Relaxed crystal structures

CdPo (F-43m), relaxed in HSEsol:
{"group": "F-43m", "cell": {"a": 6.665}, "sites": [["Cd", "4a", 0, 0, 0], ["Po", "4c", 0.25, 0.25, 0.25]]}
